Relaxed structures: amorphous SiO2/HfO2 with an oxide layer of 75% Cs and 25% Ac

Each slab has the added oxide between SiO2 below and HfO2 above. Learned potentials melted, quenched and relaxed it. DFT then relaxed only its middle, for up to 12 steps.

A slab (Ac2Cs6Hf24O102Si24), relaxed in r2SCAN:
158
Lattice="10.5 0 0 0 10.5 0 0 0 30" pbc="T T F"
O 5.09 1.649 5.094
O 2.459 2.173 5.109
O 3.092 10.142 5.076
O 7.808 2.2 5.359
O 2.63 7.328 5.383
Si 3.602 1.123 5.579
O 6.095 4.151 5.62
O 10.441 2.784 5.674
O 9.418 0.23 5.837
Si 6.279 2.517 5.811
O 2.141 4.635 5.767
O 0.182 6.115 5.829
Si 3.26 8.761 5.927
Si 1.507 3.139 6.006
Si 9.194 1.832 6.135
Si 1.749 6.162 6.159
O 4.846 8.746 6.15
O 8.343 5.433 6.266
O 9.32 8.074 6.394
Si 6.777 5.261 6.611
O 6.265 6.781 6.566
O 7.219 9.412 6.689
Si 9.443 6.507 6.765
Si 8.832 9.543 6.79
Si 6.088 8.315 7.056
O 3.617 1.126 7.21
O 6.202 2.205 7.409
O 2.619 8.9 7.404
O 1.699 2.822 7.601
O 8.988 1.961 7.76
O 1.749 6.509 7.767
O 6.53 4.688 8.111
Si 3.077 2.262 8.237
O 4.138 3.494 8.337
O 9.324 9.931 8.288
O 9.465 6.393 8.397
Si 5.746 3.326 8.488
Si 2.61 7.685 8.479
O 5.972 8.357 8.689
O 3.969 6.852 8.793
Si 9.259 0.898 8.966
O 0.141 1.261 9.744
O 2.965 1.607 9.692
Si 5.136 7.467 9.753
O 2.163 8.483 9.792
O 5.967 2.92 10.029
Si 9.809 6.144 9.971
O 8.148 0.829 10.107
O 0.191 4.926 10.465
O 5.893 6.275 10.473
O 10.328 7.566 10.593
O 8.376 5.893 10.693
O 4.378 8.157 11.032
Cs 2.856 4.956 11.222
Si 2.895 8.774 11.21
O 6.091 0.454 11.286
Si 0.219 1.002 11.347
Si 2.997 1.354 11.277
Si 5.766 2.022 11.371
Si 7.086 6.253 11.589
O 0.357 9.929 11.595
O 3.154 10.3 11.603
Si 7.777 0.8 11.728
O 1.554 1.811 11.877
O 4.216 2.243 11.905
Si 0.272 8.352 11.917
O 9.421 1.54 12.117
O 7.101 2.294 12.303
O 7.248 7.727 12.257
O 1.883 8.025 12.265
Ac 9.151 4.034 12.531
O 6.913 5.121 12.659
O 8.063 10.094 12.759
O 9.741 8.078 13.123
Si 8.155 8.582 13.336
Cs 4.962 6.854 14.185
O 10.2 4.284 14.413
O 7.717 8.451 14.841
Cs 2.56 2.607 15.125
O 6.82 5.1 16.019
Cs 10.092 0.77 16.176
Cs 5.94 1.831 16.25
O 2.603 10.455 16.393
Ac 9.21 4.916 16.573
O 3.847 4.81 16.739
Cs 2.121 7.505 16.741
O 5.528 7.639 16.83
Hf 7.342 8.464 17.006
Hf 5.494 5.709 17.336
O 8.452 2.963 17.412
O 7.781 10.329 17.353
O 8.625 7.053 17.508
O 3.279 2.347 17.749
Hf 2.572 0.385 18.274
Hf 3.075 4.071 18.604
O 1.303 4.986 18.648
O 0.925 1.452 18.69
O 1.629 9.074 18.804
O 6.717 5.08 18.881
O 6.499 1.704 19.006
O 4.268 5.729 19.128
O 7.241 8.518 19.072
Hf 7.854 3.242 19.272
Hf 7.838 10.494 19.488
O 4.066 0.369 19.632
O 9.163 4.832 19.568
Hf 8.071 6.734 19.607
O 8.896 1.835 20.124
O 9.658 9.957 20.082
O 4.157 3.394 20.266
O 9.793 7.151 20.349
Hf 0.31 1.491 20.549
Hf 0.461 5.283 20.488
Hf 0.725 8.685 20.496
Hf 5.216 1.55 20.584
Hf 5.413 5.05 20.661
O 1.145 3.379 20.965
O 6.654 3.455 21.041
O 1.64 6.839 21.045
O 6.664 0.096 21.06
O 6.74 6.583 21.058
O 1.517 10.473 21.127
O 0.211 1.646 22.716
O 5.46 1.641 22.728
O 0.206 5.141 22.717
O 5.456 5.136 22.73
O 0.208 8.643 22.718
O 5.457 8.632 22.73
O 2.74 1.64 22.912
O 7.989 1.639 22.922
O 2.736 5.145 22.914
O 7.983 5.136 22.93
O 2.738 8.643 22.914
O 7.986 8.638 22.925
Hf 1.622 3.392 23.195
Hf 6.872 3.386 23.217
Hf 1.621 6.893 23.198
Hf 6.872 6.887 23.216
Hf 1.623 10.393 23.198
Hf 6.875 10.388 23.212
Hf 4.206 1.639 24.309
Hf 9.464 1.639 24.307
Hf 4.205 5.14 24.311
Hf 9.463 5.137 24.309
Hf 4.205 8.639 24.311
Hf 9.462 8.639 24.308
O 0.259 3.392 24.674
O 3.059 3.391 24.725
O 5.502 3.386 24.689
O 8.316 3.386 24.742
O 0.258 6.89 24.675
O 3.059 6.893 24.73
O 5.502 6.884 24.689
O 8.317 6.89 24.738
O 0.257 10.394 24.673
O 3.058 10.391 24.733
O 5.501 10.389 24.679
O 8.316 10.39 24.738

A slab (Ac2Cs6Hf24O102Si24), relaxed in r2SCAN:
158
Lattice="10.5 0 0 0 10.5 0 0 0 30" pbc="T T F"
O 4.387 8.602 5.044
O 2.157 7.042 5.184
O 7.006 9.18 5.209
O 1.742 9.541 5.262
O 4.971 0.527 5.454
O 9.665 8.575 5.472
Si 2.89 8.423 5.62
Si 5.517 9.542 5.761
O 5.868 2.868 5.899
O 2.182 4.626 5.924
O 10.315 5.756 5.864
O 10.125 0.453 5.992
O 7.888 6.806 5.968
Si 8.16 8.385 6.043
O 8.047 4.34 6.068
Si 0.329 9.527 6.082
O 3.144 2.26 6.207
Si 1.388 6 6.161
Si 4.702 1.822 6.365
O 0.4 2.81 6.382
Si 8.85 5.644 6.532
Si 1.938 3.24 6.687
Si 7.188 3.207 6.79
O 8.286 2.009 6.946
Si 9.874 1.693 6.963
O 3.113 8.473 7.236
O 5.635 9.435 7.374
O 8.072 8.752 7.637
O 0.643 9.047 7.619
O 1.496 6.551 7.693
O 4.987 1.571 7.958
O 8.966 5.626 8.156
Si 1.843 8.073 8.161
O 1.97 3.516 8.271
O 6.578 3.609 8.26
O 10.328 1.296 8.448
Si 6.776 9.222 8.501
Si 5.558 2.618 9.071
O 7.331 10.395 9.433
O 6.066 8.087 9.459
O 4.262 3.41 9.639
Si 2.676 3.14 9.656
Si 9.151 5.943 9.723
O 2.137 8.311 9.689
Si 0.486 1.422 9.933
O 2.138 1.606 9.882
O 10.433 5.123 10.203
O 9.598 7.473 10.212
O 6.125 1.878 10.386
O 7.824 5.556 10.589
O 10.378 2.679 10.725
O 0.259 0.203 10.927
Si 6.803 0.45 10.874
O 2.146 4.017 10.899
Si 5.525 8.255 10.978
Si 2.45 8.119 11.246
Si 0.526 4.08 11.288
O 5.557 9.865 11.282
O 4.016 7.687 11.352
O 1.278 7.106 11.813
Si 10.142 7.501 11.766
O 6.548 7.458 11.936
O 7.696 0.606 12.125
Si 7.505 6.097 12.12
O 2.236 9.503 12.072
Si 0.732 10.12 12.33
O 10.154 8.931 12.549
O 9.012 6.691 12.612
Cs 4.233 1.708 12.789
O 0.348 4.378 12.802
O 6.872 5.171 13.202
O 0.838 0.607 13.58
Cs 8.603 2.84 13.607
Cs 2.772 5.114 13.821
Cs 7.336 9.124 14.121
Si 1.428 0.354 15.152
O 3.012 0.756 15.16
O 1.224 9.318 15.534
O 6.103 1.208 15.565
Cs 9.882 6.291 15.574
O 0.64 1.332 16.2
O 1.372 4.295 16.188
Cs 5.339 6.487 16.256
Hf 4.474 0.747 16.545
Ac 8.192 0.82 16.724
O 5.02 9.352 16.832
O 8.746 8.812 16.973
O 9.171 2.956 17.137
Hf 0.731 3.1 17.417
O 4.081 2.436 17.576
Ac 1.431 9.044 17.955
O 3.412 7.722 18.426
O 3.421 -0.001 18.476
O 6.762 2.419 18.542
O 3.582 5.017 18.524
O 6.709 4.99 18.51
O 10.23 4.6 18.644
O 6.827 10.332 18.614
O 9.909 10.394 18.601
O 6.62 7.743 18.662
Hf 5.017 3.672 18.857
Hf 8.33 3.749 18.867
Hf 4.946 8.912 18.884
Hf 8.324 8.871 18.881
O 1.37 2.048 19.313
O 1.191 7.22 19.544
O 8.76 7.246 19.935
Hf 3.162 6.278 19.959
Hf 3.117 1.089 20.103
O 8.682 2.184 20.111
Hf 10.292 0.949 20.204
Hf 6.71 1.085 20.177
Hf 10.378 5.912 20.181
Hf 6.655 6.3 20.159
O 4.826 2.208 20.261
O 4.909 7.388 20.402
O 5.13 4.865 20.621
O 8.405 4.857 20.616
O 5.025 10.2 20.569
O 1.529 10.285 20.609
O 1.599 4.957 20.705
O 8.436 10.161 20.659
O 3.263 0.838 22.272
O 6.757 0.842 22.274
O 10.264 0.844 22.271
O 3.256 6.093 22.277
O 6.758 6.09 22.276
O 10.255 6.092 22.275
O 3.259 3.565 22.462
O 6.754 3.564 22.467
O 10.256 3.567 22.469
O 3.257 8.814 22.473
O 6.761 8.812 22.464
O 10.253 8.816 22.47
Hf 1.507 4.682 22.755
Hf 5.006 4.684 22.757
Hf 8.505 4.682 22.758
Hf 1.506 9.93 22.755
Hf 5.01 9.93 22.756
Hf 8.506 9.932 22.755
Hf 3.259 2.094 23.854
Hf 6.756 2.097 23.858
Hf 10.258 2.095 23.856
Hf 3.254 7.344 23.862
Hf 6.757 7.346 23.859
Hf 10.252 7.345 23.861
O 1.511 0.799 24.226
O 5.01 0.802 24.229
O 8.511 0.805 24.223
O 1.504 6.048 24.231
O 5.003 6.052 24.232
O 8.504 6.052 24.231
O 1.511 3.24 24.279
O 5.004 3.245 24.285
O 8.505 3.245 24.285
O 1.5 8.491 24.285
O 5.009 8.493 24.283
O 8.503 8.496 24.29

A slab (Ac2Cs6Hf24O102Si24), relaxed in r2SCAN:
158
Lattice="10.5 0 0 0 10.5 0 0 0 30" pbc="T T F"
O 2.104 0.169 5.226
O 1.002 2.716 5.163
O 2.278 7.878 5.185
O 9.487 4.816 5.28
O 1.642 5.239 5.292
O 3.65 2.209 5.428
O 10.461 9.365 5.488
Si 0.465 4.179 5.705
Si 2.14 1.703 5.778
Si 1.547 9.244 5.767
O 7.857 9.764 5.834
O 6.905 5.936 5.928
O 4.192 6.049 5.87
Si 2.596 6.413 5.89
O 9.032 7.354 5.871
O 5.622 3.816 6.027
Si 8.516 5.862 6.141
O 6.033 1.217 6.2
Si 9.152 8.893 6.299
Si 4.952 2.414 6.376
Si 5.515 5.344 6.543
Si 6.982 0.121 6.902
O 0.287 3.91 7.295
O 2.01 1.713 7.414
O 2.138 6.531 7.445
O 1.738 9.137 7.37
O 8.753 5.523 7.705
O 6.092 9.52 7.732
O 8.085 0.843 7.886
O 4.447 2.524 7.926
O 9.304 9.105 7.935
O 5.449 5.414 8.179
O 3.814 0.083 8.294
Si 2.284 7.912 8.267
Si 9.769 4.477 8.396
Si 3.244 1.565 8.456
O 3.886 8.082 8.516
Si 9.236 0.034 8.677
Si 4.805 9.402 8.703
O 0.107 0.886 8.778
O 8.936 3.404 9.248
O 0.176 5.343 9.436
O 1.372 7.723 9.604
Si 5.63 5.271 9.775
O 2.85 1.945 9.962
O 7.154 4.972 10.147
O 5.344 9.559 10.218
O 9.222 10.273 10.316
Si 0.081 0.767 10.422
Si 1.039 6.312 10.375
O 5.089 6.681 10.467
Si 8.143 3.746 10.635
O 2.482 5.718 10.747
O 4.649 4.404 10.792
Cs 7.847 7.841 11.038
O 1.421 0.111 11.082
O 10.278 2.108 11.173
O 7.292 2.525 11.19
Si 3.959 5.821 11.341
Si 2.595 1.254 11.424
O 9.036 4.447 11.79
O 0.234 6.483 11.765
Si 5.231 10.051 11.775
O 3.952 0.524 11.908
O 6.642 0.215 12.188
O 2.07 2.231 12.566
Si 7.142 1.751 12.676
O 4.995 8.755 12.715
Si 9.799 5.541 12.779
O 3.968 6.344 12.869
Hf 0.076 2.526 13.139
O 8.642 1.784 13.322
O 8.861 6.52 13.549
O 6.045 2.369 13.609
O 0.153 4.479 13.713
Si 3.975 7.873 13.663
Cs 10.288 9.15 13.784
O 2.533 8.417 13.92
Cs 6.461 5.031 14.134
O 0.399 1.587 14.793
Cs 3.902 1.368 14.969
O 4.752 7.584 15.081
Cs 2.331 5.534 15.486
O 7.273 6.719 16.22
O 6.549 9.919 16.256
Ac 9.744 2.654 16.569
Hf 5.969 8.129 16.591
O 1.637 3.213 17.082
O 7.657 1.7 17.488
O 8.058 4.372 17.506
Cs 1.786 9.997 17.462
Hf 8.431 6.373 17.747
O 10.296 7.222 17.822
O 7.563 8.328 18.227
Hf 6.795 10.48 18.188
O 5.024 8.861 18.267
O 5.405 4.561 18.531
O 5.471 1.442 18.721
O 0.176 1.679 18.688
Hf 6.84 3.158 18.699
O 10.483 4.723 18.852
Hf 1.546 3.29 18.988
Hf 1.185 6.54 19.119
O 2.604 5.128 19.184
O 2.574 7.868 19.204
O 8.259 0.19 19.58
O 8.168 6.077 19.749
O 3.231 2.827 20
O 8.34 3.071 20.075
Hf 4.248 8.561 20.089
O 3.223 10.317 20.087
Hf 4.398 4.74 20.16
Hf 4.433 1.271 20.446
Hf 9.695 1.34 20.36
Ac 8.79 8.476 20.376
Hf 9.373 4.716 20.559
O 4.975 6.638 20.696
O 5.69 3.167 20.767
O 0.19 6.549 20.814
O 5.718 10.028 20.761
O 0.1 10.146 20.831
O 0.343 3.134 20.857
O 2.105 1.36 22.427
O 7.352 1.356 22.415
O 2.109 4.858 22.433
O 7.355 4.863 22.417
O 2.106 8.353 22.426
O 7.354 8.355 22.421
O 4.826 1.348 22.615
O 10.081 1.358 22.616
O 4.831 4.851 22.623
O 10.082 4.855 22.62
O 4.829 8.349 22.621
O 10.08 8.356 22.614
Hf 0.699 3.107 22.915
Hf 5.942 3.1 22.898
Hf 0.7 6.606 22.912
Hf 5.948 6.601 22.909
Hf 0.697 10.106 22.906
Hf 5.943 10.101 22.904
Hf 3.361 1.348 24.011
Hf 8.608 1.355 24
Hf 3.364 4.848 24.017
Hf 8.609 4.855 24.003
Hf 3.361 8.347 24.012
Hf 8.612 8.355 24.003
O 2.07 3.1 24.39
O 4.513 3.095 24.434
O 7.317 3.108 24.366
O 9.757 3.104 24.436
O 2.069 6.607 24.388
O 4.513 6.597 24.439
O 7.319 6.606 24.382
O 9.759 6.607 24.43
O 2.07 10.105 24.378
O 4.512 10.098 24.436
O 7.317 10.111 24.372
O 9.758 10.105 24.429

A slab (Ac2Cs6Hf24O102Si24), relaxed in r2SCAN:
158
Lattice="10.5 0 0 0 10.5 0 0 0 30" pbc="T T F"
O 3.56 4.599 5.02
O 1.228 3.155 5.223
O 5.62 2.829 5.346
O 6.222 5.467 5.274
O 1.014 5.761 5.373
O 0.452 0.403 5.617
O 6.392 0.08 5.731
Si 5.069 4.354 5.667
Si 2.032 4.522 5.672
O 8.871 6.285 5.688
O 6.923 8.059 5.795
O 0.21 8.219 5.878
Si 7.275 6.494 6.029
Si 0.953 1.858 6.184
Si 10.4 6.647 6.174
Si 6.131 1.59 6.298
Si 7.186 9.444 6.61
Si 10.399 9.663 6.55
O 8.786 9.761 6.721
O 2.431 1.623 6.793
O 7.603 1.926 6.857
O 10.278 2.245 7.238
O 4.848 4.446 7.273
O 2.263 4.556 7.284
O 5.017 1.381 7.452
O 8.531 4.134 7.613
O 7.056 6.276 7.621
Si 8.781 2.547 7.745
O 0.083 6.417 7.784
Si 3.51 1.493 7.986
O 0.661 9.747 7.996
O 6.623 9.384 8.145
Si 3.548 4.322 8.243
Si 7.683 5.137 8.552
O 3.064 0.186 8.795
O 3.448 2.837 8.89
Si 1.549 10.306 9.178
O 8.65 2.164 9.292
Si 10.298 6.059 9.316
O 6.595 4.415 9.507
O 3.633 5.365 9.471
O 8.735 5.769 9.567
O 0.784 1.092 9.8
O 0.681 4.793 9.818
Si 6.825 9.344 9.818
O 7.024 0.377 10.3
O 0.004 7.291 10.309
O 1.723 9.164 10.254
O 8.267 8.689 10.352
O 5.455 8.816 10.527
Si 8.025 1.567 10.65
Si 6.522 4.117 11.109
Si 3.824 5.376 11.09
Si 0.45 1.428 11.348
Si 9.457 8.04 11.306
O 7.043 2.611 11.399
Si 0.917 4.483 11.404
O 4.941 4.24 11.508
O 9.337 1.233 11.577
O 4.371 6.766 11.634
O 0.956 2.899 11.71
O 2.395 5.045 11.809
Si 1.61 9.369 11.844
O 7.437 5.063 11.981
Si 4.67 8.349 11.962
O 1.409 0.457 12.246
O 10.191 5.072 12.24
O 0.091 8.849 12.213
O 3.067 8.884 12.335
O 8.721 7.167 12.43
Si 8.735 5.591 12.824
O 5.519 8.73 13.211
Cs 4.511 1.477 13.43
O 8.575 5.253 14.324
Cs 5.601 5.909 15.01
O 6.544 2.38 15.413
Cs 6.548 9.99 15.523
Cs 2.095 6.601 15.986
Cs 1.634 2.487 16.063
O 4.048 1.144 16.236
Ac 8.684 3.469 16.16
Cs 9.019 7.31 16.301
O 3.911 4.15 16.64
Hf 5.204 2.619 16.841
O 0.028 4.879 16.831
O 7.08 4.806 16.93
Ac 3.589 10.146 18.311
O 5.787 1.136 18.43
O 1.47 8.775 18.372
O 5.75 8.869 18.403
O 8.872 0.889 18.635
O 1.514 0.982 18.594
O 8.858 3.598 18.575
O 8.859 8.898 18.634
O 1.902 3.629 18.653
O 5.378 3.599 18.7
O 1.954 6.122 18.652
O 5.324 6.126 18.694
O 8.859 6.139 18.771
Hf 0.159 4.842 18.885
Hf 3.627 4.806 18.983
Hf 7.115 4.894 18.985
Hf 0.061 10.077 19.119
Hf 7.205 10.078 19.137
Hf 1.861 7.498 20.15
Hf 5.372 7.518 20.15
O 3.611 8.544 20.135
Hf 1.861 2.249 20.186
Hf 5.384 2.225 20.248
Hf 8.88 2.28 20.196
Hf 8.882 7.49 20.258
O 0.102 3.375 20.386
O 3.637 3.396 20.447
O 7.147 3.392 20.437
O 3.671 0.901 20.499
O 0.156 6.122 20.605
O 0.122 8.66 20.552
O 7.136 8.665 20.551
O 0.077 0.86 20.706
O 7.104 0.858 20.687
O 3.615 6.079 20.651
O 7.108 6.15 20.652
O 1.868 2.005 22.326
O 5.371 2.009 22.323
O 8.862 2.011 22.327
O 1.884 7.254 22.319
O 5.377 7.258 22.319
O 8.87 7.259 22.326
O 1.876 4.727 22.518
O 5.376 4.729 22.521
O 8.876 4.733 22.529
O 1.873 9.979 22.515
O 5.377 9.982 22.514
O 8.875 9.981 22.517
Hf 0.124 0.595 22.808
Hf 3.624 0.596 22.803
Hf 7.124 0.601 22.806
Hf 0.129 5.842 22.808
Hf 3.628 5.845 22.805
Hf 7.125 5.848 22.811
Hf 1.874 3.259 23.911
Hf 5.373 3.259 23.911
Hf 8.872 3.26 23.916
Hf 1.878 8.507 23.904
Hf 5.377 8.51 23.903
Hf 8.876 8.512 23.909
O 0.118 1.963 24.282
O 3.623 1.965 24.278
O 7.117 1.967 24.284
O 0.128 4.405 24.341
O 3.622 4.408 24.337
O 7.123 4.41 24.341
O 0.133 7.213 24.275
O 3.632 7.216 24.277
O 7.122 7.218 24.283
O 0.126 9.654 24.334
O 3.626 9.658 24.329
O 7.128 9.661 24.331

A slab (Ac2Cs6Hf24O102Si24), relaxed in r2SCAN:
158
Lattice="10.5 0 0 0 10.5 0 0 0 30" pbc="T T F"
O 8.038 7.598 5.066
O 9.515 9.741 5.088
O 1.297 8.131 5.151
O 1.598 0.231 5.316
O 1.614 5.299 5.269
O 8.597 4.931 5.451
O 6.602 9.758 5.545
O 2.584 2.646 5.565
Si 0.568 9.525 5.649
Si 8.099 9.102 5.696
O 4.185 0.449 6.026
Si 8.619 6.443 6.03
Si 1.216 6.733 5.992
Si 2.69 1.112 6.148
O 0.085 3.268 6.063
Si 1.607 3.85 6.073
O 10.165 6.702 6.431
Si 9.147 3.828 6.527
O 7.977 2.748 6.693
Si 5.559 10.349 6.684
O 2.138 6.81 7.327
O 8.351 9.051 7.307
O 0.426 9.484 7.275
O 6.371 1.012 7.432
O 7.773 6.522 7.402
O 2.039 4.202 7.592
O 2.243 1.185 7.718
O 9.152 0.88 7.893
Si 7.746 1.691 7.888
O 5.19 9.317 7.916
O 9.245 4.48 8.035
Si 9.56 9.828 8.063
Si 2.451 5.575 8.34
Si 8.066 5.465 8.583
O 4.051 5.562 8.585
O 6.657 4.666 8.662
Si 1.739 0.108 8.78
O 2.421 9.234 9.138
O 7.539 2.096 9.434
O 9.596 9.263 9.544
Si 5.588 9.354 9.524
Si 5.266 4.962 9.587
O 1.502 5.74 9.602
O 7.039 8.684 9.776
O 0.839 0.715 9.902
O 8.703 6.167 9.866
O 5.643 0.388 10.071
O 4.47 3.679 10.223
O 4.487 8.575 10.406
Si 8.354 9.162 10.618
Si 6.893 1.254 10.681
Si 2.938 8.864 10.707
O 5.792 5.826 10.836
O 2.359 2.329 10.942
O 7.997 0.135 11.201
Si 1.631 6.037 11.181
O 2.25 7.541 11.316
Si 3.382 3.463 11.438
Si 9.074 6.451 11.422
Si 1.537 1.001 11.46
O 2.603 10.205 11.531
O 8.87 8.058 11.66
O 6.498 2.257 11.827
O 2.588 4.878 11.783
O 0.117 6.03 11.768
O 8.058 5.603 12.305
Si 6.378 5.868 12.437
O 0.555 1.13 12.632
O 4.072 2.861 12.749
O 6.01 4.447 13.147
Si 5.66 2.857 13.171
O 6.026 7.182 13.161
Cs 9 2.838 13.767
O 6.069 2.042 14.41
Cs 6.631 9.594 14.961
Cs 1.048 10.246 15.489
Cs 8.584 6.149 16.622
O 8.693 0.466 16.722
O 10.344 8.304 17.118
Cs 4.492 4.903 17.203
Cs 4.161 0.972 17.474
O 1.116 1.353 17.718
Ac 9.324 2.607 17.726
O 7.372 8.277 17.805
O 7.266 4.094 17.921
Hf 8.994 9.453 17.929
Ac 1.416 7.838 19.25
O 10.464 9.925 19.361
O 0.14 5.733 19.489
O 5.544 6.161 19.465
O 2.773 9.94 19.492
O 2.862 5.803 19.552
O 5.497 9.784 19.603
Hf 1.415 0.988 19.725
O 8.163 2.245 19.684
O 5.565 2.504 19.662
O 2.758 2.72 19.681
O 0.181 2.838 19.661
O 8.013 6.194 19.737
Hf 6.769 4.455 19.841
O 8.017 9.731 19.8
Hf 6.747 7.895 19.889
Hf 1.476 4.364 20.208
Hf 6.643 0.855 20.271
Hf 4.14 6.164 21.136
O 10.438 7.887 21.144
Hf 4.124 2.636 21.227
Hf 9.403 6.116 21.189
Hf 4.005 9.651 21.16
Hf 9.408 2.62 21.312
O 5.24 4.413 21.289
O 5.25 7.912 21.284
Hf 9.432 9.655 21.275
O 0.058 0.908 21.373
O 8.002 4.288 21.53
O 2.777 7.906 21.538
O 2.727 0.925 21.61
O 5.237 0.875 21.646
O 7.954 7.928 21.642
O 0.055 4.389 21.672
O 2.775 4.391 21.742
O 8.015 0.877 21.777
O 3.885 2.637 23.342
O 9.137 2.637 23.346
O 3.888 6.137 23.338
O 9.139 6.136 23.344
O 3.887 9.638 23.34
O 9.138 9.637 23.344
O 1.357 2.638 23.536
O 6.607 2.635 23.535
O 1.358 6.138 23.535
O 6.611 6.136 23.535
O 1.359 9.637 23.532
O 6.609 9.637 23.536
Hf 2.473 0.888 23.823
Hf 7.725 0.887 23.828
Hf 2.473 4.389 23.822
Hf 7.724 4.385 23.826
Hf 2.474 7.887 23.821
Hf 7.725 7.887 23.826
Hf 5.136 2.635 24.926
Hf 10.387 2.636 24.93
Hf 5.138 6.136 24.923
Hf 10.388 6.137 24.928
Hf 5.137 9.635 24.925
Hf 10.39 9.636 24.927
O 1.035 0.885 25.349
O 3.842 0.889 25.298
O 9.094 0.889 25.303
O 3.841 4.391 25.297
O 6.282 4.385 25.348
O 9.092 4.388 25.302
O 1.036 7.887 25.348
O 3.843 7.89 25.295
O 6.284 7.885 25.348
O 9.093 7.889 25.301
O 6.284 0.886 25.353
O 1.035 4.387 25.351

A slab (Ac2Cs6Hf24O102Si24), relaxed in r2SCAN:
158
Lattice="10.5 0 0 0 10.5 0 0 0 30" pbc="T T F"
O 3.55 8.438 5.011
O 6.117 7.909 5.072
O 8.722 7.001 5.243
O 0.806 8.001 5.205
O 2.307 5.9 5.452
Si 2.321 7.546 5.633
O 5.354 0.035 5.67
O 6.654 5.325 5.713
Si 4.986 8.916 5.697
Si 7.18 6.887 5.803
O 6.625 2.439 6.075
Si 10.06 7.42 6.109
O 7.717 10.283 6.539
Si 6.469 0.862 6.595
O 0.992 3.598 6.646
Si 6.401 3.985 6.656
Si 1.484 5.181 6.7
O 0.138 6.085 6.87
O 4.889 4.062 7.225
O 2.421 7.739 7.248
O 9.618 8.591 7.161
O 7.299 7.582 7.289
O 4.834 8.659 7.304
Si 8.091 9.01 7.526
O 7.447 4.266 7.855
O 2.571 5.163 7.926
Si 1.266 2.675 7.981
O 0.709 1.144 8.093
Si 3.432 8.661 8.098
O 2.777 10.134 8.091
O 6.251 1.048 8.22
O 2.889 2.609 8.172
Si 3.678 4.028 8.292
O 8.438 1.95 8.655
O 7.838 9.588 8.992
Si 1.428 10.474 8.996
Si 8.022 3.423 9.055
O 0.504 9.138 9.319
Si 7.546 0.712 9.395
O 1.009 3.373 9.487
O 9.217 4.353 9.563
O 3.577 8.15 9.627
O 4.361 4.557 9.656
O 6.878 3.433 10.195
O 9.777 6.749 10.197
Cs 6.529 7.518 10.426
O 1.827 0.457 10.499
O 8.936 0.68 10.541
Si 0.072 8.142 10.544
O 6.453 0.725 10.653
Si 9.462 5.28 10.825
Si 1.278 3.629 11.069
Si 4.069 4.887 11.205
Si 3.103 7.896 11.178
O 1.481 7.832 11.312
O 3.732 6.435 11.506
O 9.403 8.744 11.505
O 2.786 3.994 11.554
O 0.306 4.835 11.586
Si 6.89 3.895 11.725
O 8.127 5.038 11.82
Si 9.181 10.327 11.852
Si 1.411 0.857 12.038
O 0.915 2.384 11.993
O 5.458 4.621 12.026
Si 6.608 0.963 12.242
O 3.811 8.946 12.152
O 0.079 0.13 12.614
O 7.016 2.537 12.602
O 7.85 0.009 12.79
O 5.248 0.535 12.938
O 2.638 0.6 13.021
Si 3.93 10.133 13.356
Cs 6.534 7.836 14.421
Cs 9.943 6.14 14.615
O 4.066 9.568 14.797
Cs 8.797 1.401 15.39
O 10.293 4.07 16.084
O 7.33 9.699 16.381
Cs 2.769 3.198 16.569
O 7.404 4.111 16.939
O 5.484 7.301 16.851
O 8.432 7.069 17.021
O 10.129 10.183 17.223
O 5.296 1.569 17.278
Ac 5.064 9.641 17.382
Hf 6.692 5.936 17.62
Hf 9.308 3.671 17.678
Hf 8.563 8.933 17.711
Cs 1.235 6.931 17.807
O 5.094 4.675 18.059
O 0.152 2.278 18.281
Hf 6.071 2.93 18.363
O 2.367 9.505 18.843
Hf 0.655 0.27 18.875
O 7.952 2.348 18.966
O 9.931 4.9 19.036
O 7.009 9.06 18.993
O 2.325 4.818 19.139
O 2.253 1.74 19.382
O 10.056 8.851 19.372
O 7.182 5.551 19.472
Hf 1.107 3.476 19.83
O 4.971 2.777 20.069
O 4.658 7.76 20.218
O 10.077 0.61 20.523
Ac 4.311 5.205 20.487
Hf 3.098 8.98 20.631
O 4.675 10.372 20.637
Hf 8.656 5.163 20.812
Hf 6.319 8.911 20.834
Hf 3.551 1.635 20.916
Hf 8.55 1.857 20.912
O 9.933 3.447 21.042
O 9.795 6.745 21.19
O 1.738 7.644 21.272
Hf 10.295 8.508 21.294
O 7.392 0.131 21.404
O 2.429 3.419 21.401
O 2.141 0.084 21.45
O 7.412 3.601 21.451
O 7.189 7.259 21.468
O 3.446 1.868 23.042
O 8.695 1.865 23.04
O 3.447 5.357 23.04
O 8.695 5.362 23.04
O 3.449 8.858 23.036
O 8.701 8.86 23.04
O 0.916 1.861 23.231
O 6.167 1.862 23.234
O 0.917 5.36 23.231
O 6.168 5.36 23.236
O 0.921 8.861 23.238
O 6.172 8.859 23.228
Hf 2.033 0.112 23.521
Hf 7.285 0.112 23.516
Hf 2.036 3.611 23.523
Hf 7.285 3.611 23.522
Hf 2.036 7.109 23.518
Hf 7.288 7.11 23.522
Hf 4.698 1.861 24.627
Hf 9.947 1.861 24.625
Hf 4.699 5.359 24.628
Hf 9.949 5.36 24.625
Hf 4.701 8.858 24.62
Hf 9.948 8.86 24.627
O 0.592 0.112 25.05
O 3.402 0.113 24.991
O 5.843 0.108 25.041
O 8.649 0.114 24.993
O 0.596 3.608 25.048
O 3.403 3.618 25.001
O 8.653 3.618 24.998
O 0.598 7.108 25.048
O 3.405 7.111 24.99
O 5.848 7.112 25.049
O 8.655 7.113 24.997
O 5.847 3.607 25.052
